Relaxed structures: amorphous La88Al12 oxynitride with 32% N

A learned potential made each cell by melting and quenching, and DFT then relaxed it at 0 K.

A cell of the glass, with its volume free (Al5La39N18O39), relaxed in r2SCAN+rVV10:
101
Lattice="12.1582 0 0 0 12.1582 0 0 0 12.1582" pbc="T T T"
O 2.814 4.898 0.009
Al 10.636 5.358 0.145
O 3.286 1.634 0.287
N 9.318 4.115 0.491
O 7.234 11.312 0.516
O 1.342 7.322 0.563
La 5.115 0.198 0.747
O 9.493 1.165 0.724
La 7.422 5.832 0.717
N 10.338 9.96 0.804
O 4.737 8.014 1.026
N 5.711 4.347 1.14
La 2.78 9.362 1.231
La 1.385 2.966 1.364
O 7.5 8.107 1.39
O 10.665 6.533 1.472
La 11.93 11.66 1.527
Al 9.723 2.67 1.633
La 3.874 5.933 1.958
O 11.327 2.993 2.323
O 4.408 10.828 2.39
La 9.422 8.497 2.539
La 8.437 12.005 2.55
La 0.676 6.934 2.83
O 1.738 4.947 2.868
La 5.855 9.012 3.038
N 1.253 10.455 2.958
O 2.844 7.722 3.187
N 8.813 2.566 3.274
La 6.223 3.627 3.341
O 1.508 1.76 3.413
O 7.814 5.79 3.45
La 9.933 4.94 3.481
O 10.576 11.795 3.593
O 4.541 1.888 3.74
N 7.928 9.897 3.747
La 2.832 12.008 3.755
N 4.576 5.091 4.189
O 10.86 7.188 4.219
La 11.498 1.728 4.448
O 7.406 0.545 4.566
La 2.878 3.574 4.714
Al 8.366 1.979 4.948
La 12.109 10.043 4.981
O 5.371 8.131 5.111
O 11.045 3.999 5.326
La 3.176 7.081 5.513
La 7.118 6.53 5.713
La 5.423 1.016 5.766
La 8.323 10.922 5.846
O 3.854 11.337 5.779
O 0.624 0.018 5.883
O 7.283 3.036 5.894
N 1.026 8.178 6.041
O 9.648 1.414 6.07
O 1.793 5.164 6.282
La 11.669 6.29 6.314
O 9.097 5.76 6.775
N 3.614 2.431 6.851
O 7.623 8.641 6.944
La 5.267 9.566 6.91
O 10.397 10.34 6.89
La 2.39 0.396 7.329
La 9.686 3.492 7.326
N 6.431 11.666 7.31
O 6.139 5.777 7.819
N 3.696 8.091 7.86
La 5.86 3.442 8.046
La 1.958 3.937 8.261
La 11.385 12.02 8.265
O 11.195 7.426 8.426
La 1.453 8.61 8.354
La 9.372 8.996 8.463
O 11.551 4.581 8.599
O 1.368 10.95 8.737
N 0.942 1.743 8.952
N 8.094 3.846 9.086
La 8.192 6.061 9.146
O 4.063 4.324 9.314
Al 11.706 6.1 9.507
La 4.511 6.599 9.458
La 6.117 11.802 9.588
O 9.878 1.121 9.714
N 1.316 6.469 9.899
O 10.791 10.241 9.867
O 7.831 10.097 9.989
N 6.045 1.838 10.348
La 11.579 2.59 10.566
N 6.62 6.836 10.724
O 10.431 6.315 10.783
La 2.049 0.033 10.864
La 8.168 2.536 10.941
N 4.404 10.936 11.307
La 9.301 11.387 11.341
La 4.497 3.369 11.491
Al 1.464 5.884 11.624
La 11.683 8.694 11.571
La 6.351 9.034 11.705
O 0.114 4.695 11.988
O 1.085 10.34 12.02
N 0.439 1.234 12.058

A cell of the glass, with its volume free (Al6La39N19O39), relaxed in r2SCAN+rVV10:
103
Lattice="12.2679 0 0 0 12.2679 0 0 0 12.2679" pbc="T T T"
O 1.155 11.765 0.137
O 3.317 2.777 0.185
La 9.911 6.333 0.22
O 7.125 10.769 0.243
La 5.525 1.322 0.44
La 1.346 4.871 0.458
O 1.621 7.294 0.499
La 6.74 5.325 0.626
La 10.152 2.612 0.681
La 2.623 10.044 0.902
N 4.395 5.405 1.13
Al 0.16 8.079 1.101
La 11.386 11.419 1.121
N 8.021 1.138 1.402
La 6.881 8.761 1.55
La 2.033 1.263 1.69
N 11.965 1.496 1.665
Al 3.878 3.729 1.675
N 4.478 8.67 1.831
N 8.993 4.802 1.874
O 11.468 6.888 2.025
O 9.156 9.5 2.117
N 0.442 9.528 2.21
O 5.119 2.635 2.419
N 2.221 3.843 2.564
O 6.549 6.75 3.046
O 3.557 11.204 2.982
La 7.679 2.977 3.149
La 4.205 6.68 3.167
La 8.23 11.575 3.195
Al 4.575 9.785 3.337
La 10.84 4.962 3.362
O 6.209 10.45 3.443
La 10.7 8.762 3.543
O 10.85 11.606 3.583
O 1.757 0.707 3.894
La 11.836 1.488 4.071
N 9.96 2.947 4.062
La 5.024 0.582 4.429
La 1.709 10.618 4.394
O 7.407 1.118 4.609
O 3.741 8.99 4.725
O 10.117 6.699 4.779
La 2.47 3.722 4.91
La 7.787 6.351 5.038
O 4.29 5.47 5.249
O 9.082 10.397 5.176
Al 10.636 11.202 5.317
O 7.528 4.145 5.537
O 11.783 9.816 5.542
N 4.145 2.291 5.681
O 1.148 5.541 6.148
La 9.085 2.268 6.202
N 10.94 0.416 6.289
O 5.11 11.751 6.439
O 1.069 2.326 6.497
O 2.184 11.214 6.551
La 5.455 3.871 6.807
La 11.893 7.118 6.79
La 3.24 6.761 7.006
O 7.856 7.341 7.107
La 8.472 9.581 7.328
La 3.098 1.066 7.405
Al 12.061 1.419 7.367
La 3.951 9.917 7.484
O 3.333 4.61 7.836
La 0.216 10.483 7.815
N 1.444 8.296 7.894
O 11.015 2.779 7.953
O 8.236 1.46 8.209
La 1.124 4.122 8.242
La 6.297 0.097 8.413
O 4.714 7.729 8.524
O 5.273 2.229 8.644
N 0.325 0.375 8.818
N 11.918 6.025 8.787
N 10.266 9.962 8.793
O 6.071 4.847 8.984
N 3.998 11.556 9.131
N 7.102 10.071 9.168
La 6.798 6.981 9.27
La 10.171 0.495 9.444
O 2.397 2.446 9.465
La 10.449 4.442 9.726
La 7.401 3.012 9.94
La 0.886 7.51 10.133
La 4.054 3.841 10.163
La 2.221 0.325 10.479
O 8.512 5.343 10.641
O 2.358 5.569 10.573
O 9.631 2.417 10.698
La 9.258 9.585 10.81
O 6.973 0.692 10.885
La 5.323 10.346 10.879
O 3.159 9.177 11.097
N 9.75 11.691 11.559
O 6.041 3.406 11.701
La 3.98 7.16 11.784
N 6.431 7.45 11.772
O 11.402 8.324 11.882
N 11.372 4.658 11.957
O 3.956 11.965 12.212
Al 8.092 12.247 12.151

A cell of the glass, with its volume free (Al5La39N18O39), relaxed in r2SCAN+rVV10:
101
Lattice="12.1057 0 0 0 12.1057 0 0 0 12.1057" pbc="T T T"
La 6.294 2.194 0.044
La 11.719 6.446 0.047
O 6.517 9.755 0.132
O 5.556 6.783 0.235
La 9.646 11.431 0.473
La 7.78 7.838 0.608
La 1.777 11.64 0.628
O 4.857 3.965 0.698
La 9.613 3.666 0.949
O 1.43 4.318 1.106
O 9.599 6.081 1.205
O 11.726 11.854 1.426
La 5.676 11.243 1.67
O 7.474 3.38 1.792
O 3.447 10.23 1.771
La 3.202 2.575 1.938
O 9.307 9.329 1.857
O 7.967 0.048 2.032
O 5.23 1.419 2.064
La 6.123 5.216 2.219
La 2.102 8.119 2.276
N 0.094 6.924 2.377
O 7.359 7.178 2.802
O 2.097 0.754 2.928
N 10.917 3.246 2.885
La 10.008 7.296 3.187
La 0.711 4.866 3.28
La 11.896 1.144 3.439
N 3.427 6.633 3.655
La 6.819 2.044 3.839
O 6.26 10.254 3.786
La 8.672 10.65 3.773
La 5.644 8.094 4.193
N 5.618 4.276 4.306
La 3.073 11.009 4.258
O 2.672 3.878 4.416
O 1.475 9.307 4.404
Al 10.255 3.669 4.609
Al 3.99 5.118 4.673
O 10.437 11.942 4.681
O 10.729 5.409 4.788
O 4.827 0.487 5.065
O 7.679 0.286 5.301
N 8.556 3.262 5.264
N 10.02 8.719 5.305
O 11.362 2.576 5.587
La 3.242 1.918 5.688
La 2.472 7.666 5.845
La 11.831 10.377 5.861
La 7.383 5.269 6.006
N 4.088 9.413 6.024
N 1.704 0.017 6.086
N 6.92 7.961 6.054
O 4.116 5.885 6.335
La 6.13 10.945 6.275
La 9.367 1.306 6.41
La 11.294 6.885 6.539
Al 8.636 8.413 6.527
O 1.323 6.083 7.385
O 4.273 2.633 7.503
La 0.212 1.498 7.565
N 9.324 6.895 7.583
O 0.739 9.016 7.623
O 8.384 9.895 7.656
La 5.26 7.569 7.924
La 2.927 10.566 7.929
N 10.97 11.547 7.917
N 7.016 4.696 8.209
La 6.403 2.427 8.292
La 2.927 4.469 8.277
O 5.056 11.602 8.368
Al 9.286 11.19 8.616
N 8.176 0.576 8.834
O 10.311 2.56 8.788
N 1.704 2.446 8.99
N 3.488 8.676 9.086
La 9.42 4.746 9.222
La 1.573 7.354 9.453
La 8.944 8.137 9.566
O 4.141 5.968 9.667
O 6.486 8.401 9.732
La 11.894 10.228 9.654
Al 9.183 1.743 9.939
La 3.486 1.179 9.978
La 6.645 10.878 10.021
O 5.153 2.952 10.157
O 11.377 7.882 10.223
O 1.806 11.304 10.238
O 1.504 5.067 10.337
N 9.452 10.403 10.323
O 8.026 3.069 10.445
La 6.22 5.211 10.432
O 8.309 6.227 10.768
La 0.556 2.994 11.011
O 10.829 4.495 11.179
La 4.376 8.602 11.308
O 5.445 0.139 11.416
O 9.944 1.436 11.509
N 2.418 1.631 12.048
La 3.136 5.415 11.951
N 2.273 7.597 11.952

A cell of the glass, with its volume free (Al5La39N18O39), relaxed in r2SCAN+rVV10:
101
Lattice="12.1844 0 0 0 12.1844 0 0 0 12.1844" pbc="T T T"
O 8.917 1.31 0.101
N 4.168 2.61 0.287
La 8.486 3.715 0.363
La 6.196 0.991 0.452
O 1.484 3.238 0.617
O 10.87 4.364 0.595
O 10.892 7.496 0.611
O 8.042 9.071 0.584
La 9.478 11.2 0.617
Al 3.093 4.137 0.686
N 4.122 9.193 0.792
O 1.773 0.232 1.536
La 8.68 6.991 1.63
La 3.857 7.009 1.886
La 6.325 9.797 2.019
O 4.802 12.178 1.999
O 11.087 2.171 2.112
O 7.04 2.336 2.23
La 12.031 8.506 2.258
N 11.02 10.52 2.339
La 0.277 4.194 2.401
N 7.916 11.493 2.437
La 3.192 1.892 2.488
N 3.2 4.569 2.53
O 6.073 6.689 2.482
La 2.988 10.582 2.465
O 8.224 4.794 2.58
La 5.799 4.17 2.818
La 12.11 0.33 3.03
O 2.166 8.327 3.205
La 9.224 2.786 3.529
O 10.28 7.648 3.484
La 6.252 0.57 3.931
O 1.318 2.587 3.886
La 9.185 10.025 3.97
O 10.987 4.225 4.266
N 7.037 9.076 4.264
O 4.304 10.995 4.38
N 4.523 2.164 4.506
O 1.342 11.497 4.66
La 6.786 6.814 4.794
La 3.014 4.363 4.993
O 10.705 1.054 5.072
O 5.449 4.841 5.064
O 7.716 2.365 5.241
La 10.924 6.305 5.364
La 3.079 0.497 5.726
La 2.158 8.042 5.711
La 12.137 2.768 5.854
N 1.258 5.936 5.953
O 4.629 7.675 6.003
La 5.619 9.966 6.021
O 11.948 8.684 6.238
N 9.515 10.736 6.222
N 8.723 6.528 6.267
O 6.42 12.171 6.274
La 11.797 11.15 6.354
La 8.69 0.667 6.638
La 5.907 3.053 6.595
N 2.289 3.097 6.893
La 8.947 8.677 7.321
O 3.945 11.167 7.391
O 1.411 0.474 7.5
N 11.075 4.017 7.604
O 6.796 8.892 8.01
La 5.249 7.01 8.132
La 1.394 4.95 8.212
La 8.891 5.158 8.192
O 2.206 8.398 8.164
O 7.097 1.729 8.266
O 6.35 4.912 8.252
Al 2.072 1.98 8.363
O 10.517 0.968 8.556
La 12.007 8.127 8.552
O 11.819 10.489 8.76
La 2.181 10.682 8.771
La 5.292 0.095 8.94
Al 11.23 2.703 8.906
N 9.884 7.16 8.999
O 3.569 5.703 9.069
N 3.767 1.837 9.248
N 0.764 2.518 9.619
Al 10.808 11.643 9.62
O 9.141 11.044 9.925
La 8.468 1.345 10.048
O 0.724 6.577 10.058
O 10.04 3.188 10.211
O 4.95 8.606 10.221
La 4.885 3.898 10.286
La 7.403 9.301 10.464
N 3.324 11.232 10.614
La 2.915 7.298 10.664
O 6.852 2.845 11.067
La 10.821 6.017 11.107
N 6.195 11.129 11.142
O 11.362 12.181 11.191
La 2.516 1.157 11.328
Al 4.557 10.074 11.35
O 8.517 5.866 11.825
La 11.597 2.23 11.894
N 3.66 5.629 11.996

A cell of the glass, with its volume free (Al6La39N19O39), relaxed in r2SCAN+rVV10:
103
Lattice="12.2327 0 0 0 12.2327 0 0 0 12.2327" pbc="T T T"
O 9.558 11.683 0
O 4.806 8.626 0.151
Al 4.155 2.424 0.441
O 9.283 2.738 0.614
N 4.213 4.295 0.637
La 0.687 10.359 0.663
Al 1.225 1.953 0.777
O 8.33 6.004 0.766
La 7.762 0.864 0.862
O 11.585 6.01 0.928
O 5.769 1.916 0.967
La 4.438 11.173 0.956
N 2.846 1.25 1.065
La 6.498 4.322 1.103
Al 0.873 5.019 1.136
O 11.213 8.832 1.14
La 6.823 7.877 1.37
O 6.646 10.99 1.377
N 0.298 3.312 1.574
La 3.564 7.274 1.625
La 10.829 1.283 1.853
La 9.833 4.729 1.949
La 9.38 10.114 1.86
N 2.013 8.988 2.049
O 1.771 5.804 2.428
O 0.175 11.87 2.383
La 0.011 7.531 2.817
N 8.901 0.111 2.873
N 5.797 5.837 2.875
O 4.879 8.853 3.049
O 7.925 3.845 3.134
O 7.882 8.716 3.25
La 2.138 0.844 3.572
La 3.685 4.518 3.699
N 4.158 11.785 3.823
N 10.813 5.854 3.925
La 6.635 10.905 3.86
O 10.814 9.13 3.966
Al 6.773 4.777 4.099
La 3.005 9.776 4.149
N 11.137 1.779 4.37
La 0.074 3.796 4.351
La 8.587 1.953 4.634
La 11.259 11.344 4.565
N 2.383 2.843 4.81
La 9.309 7.468 4.756
La 5.66 7.53 4.862
N 5.638 3.618 5.007
O 3.493 6.553 5.003
O 1.345 11.329 5.196
N 7.018 0.366 5.342
O 7.446 5.932 5.298
La 5.027 1.37 5.76
O 6.916 9.421 6.193
O 4.041 9.245 6.386
O 12.134 3.718 6.723
N 10.377 11.346 6.766
N 9.117 1.873 7.046
La 11.311 1.428 7.118
O 9.857 7.562 7.07
La 6.02 4.65 7.154
Al 5.516 9.81 7.227
La 2.224 3.226 7.311
O 5.571 6.988 7.269
La 3.123 7.06 7.34
La 2.48 11.302 7.256
La 8.104 11.788 7.288
O 5.203 11.512 7.52
La 10.912 5.498 7.634
O 0.708 6.648 7.846
N 3.104 1.157 8.006
O 6.223 2.455 8.022
O 3.737 4.811 7.999
La 10.98 9.481 7.996
La 7.677 7.634 8.094
O 8.087 5.234 8.367
O 2.185 9.27 8.72
O 6.022 9.27 8.888
N 0.537 11.697 8.939
La 8.413 2.801 8.957
O 8.934 9.656 8.998
La 5.293 0.852 9.352
O 10.675 2.26 9.442
O 7.887 0.464 9.735
O 1.469 3.24 9.72
Al 1.116 10.199 9.828
O 11.082 5.719 9.938
O 3.267 6.932 10.001
La 0.9 7.045 10.104
La 2.056 0.956 10.265
La 4.123 9.129 10.264
La 10.732 0.067 10.363
N 11.993 9.142 10.477
La 3.384 4.581 10.56
La 7.546 10.438 10.766
O 4.112 2.241 10.87
La 11.754 3.622 10.958
O 5.249 11.306 11.011
O 2.32 10.667 11.118
O 1.435 5.237 11.711
La 10.188 7.552 11.695
N 0.095 1.183 11.778
N 8.403 8.856 12.221

A cell of the glass, with its volume free (Al5La39N18O39), relaxed in r2SCAN+rVV10:
101
Lattice="12.1419 0 0 0 12.1419 0 0 0 12.1419" pbc="T T T"
La 0.337 9.25 0.417
La 3.13 0.382 0.525
Al 9.696 10.617 0.506
La 6.792 11.909 0.535
O 4.626 5.473 0.556
O 2.657 8.58 0.582
La 5.66 3.417 0.919
La 2.467 6.214 0.866
O 0.817 0.561 1.008
N 4.769 10.568 1.014
O 9.209 0.132 1.139
La 0.673 3.119 1.356
La 6.913 8.399 1.377
La 9.241 2.594 1.588
O 0.051 7.081 1.561
Al 3.706 9.267 1.804
O 10.655 9.992 1.905
O 5.682 1.112 2.102
N 7.564 3.904 2.262
N 2.047 4.504 2.609
O 4.713 8.06 2.635
N 11.07 3.845 2.791
O 4.672 3.64 2.964
O 2.753 10.158 3.024
O 6.914 10.447 3.201
La 0.927 11.674 3.181
N 8.148 7.441 3.316
N 2.348 1.487 3.516
Al 3.036 3.226 3.525
La 0.269 5.835 3.538
La 4.837 11.44 3.56
La 9.009 11.633 3.646
La 4.352 5.955 3.714
La 8.668 5.195 3.939
La 10.324 8.462 3.884
La 6.417 2.438 4.076
O 11.237 0.07 4.269
N 8.816 1.707 4.264
O 2.291 6.773 4.47
La 11.241 2.312 4.72
O 0.164 9.524 4.76
La 6.818 8.635 4.868
O 10.608 6.299 5.095
O 3.543 3.789 5.235
La 2.346 9.027 5.261
O 5.173 0.779 5.375
O 7.244 4.089 5.47
N 9.192 9.807 5.472
O 4.706 9.864 5.488
O 5.33 6.672 5.69
La 2.821 1.539 6.034
O 0.9 3.066 6.246
O 1.649 11.595 6.268
La 11.429 10.961 6.496
La 2.144 5.191 6.675
O 10.767 1.152 6.777
La 8.502 1.844 6.864
O 2.465 7.627 7.144
La 5.808 4.663 7.16
Al 8.471 10.03 7.187
La 5.493 11.368 7.223
O 6.922 9.097 7.326
N 7.851 11.798 7.544
O 9.687 3.863 7.7
La 10.345 6.047 7.693
La 4.747 7.971 7.656
O 3.906 0.867 8.119
La 11.729 2.756 8.175
N 0.29 5.397 8.324
O 6.883 2.937 8.459
N 3.717 4.658 8.473
O 6.378 6.428 8.646
O 0.302 9.891 8.577
O 4.016 10.051 8.557
N 9.54 9.565 8.663
La 2.07 11.559 8.855
La 1.365 7.488 9.196
O 9.757 1.467 9.535
N 0.989 1.532 9.676
La 5.442 1.666 9.733
Al 11.079 9.565 9.744
La 8.045 7.858 9.848
La 8.557 11.583 9.79
N 9.306 5.909 10.007
O 3.579 7.532 9.975
La 2.32 3.489 10.09
La 8.706 3.537 10.061
O 6.051 11.67 10.353
La 5.004 5.901 10.452
N 11.743 8.066 10.718
La 4.468 9.621 10.889
N 10.823 10.819 11.143
O 2.566 11.064 11.072
La 11.475 0.947 11.234
O 6.153 7.781 11.278
O 7.132 2.229 11.489
O 3.933 2.265 11.483
La 11.143 5.842 11.612
N 1.228 4.808 11.702
O 10.503 3.289 11.787
N 8.102 9.877 12.108
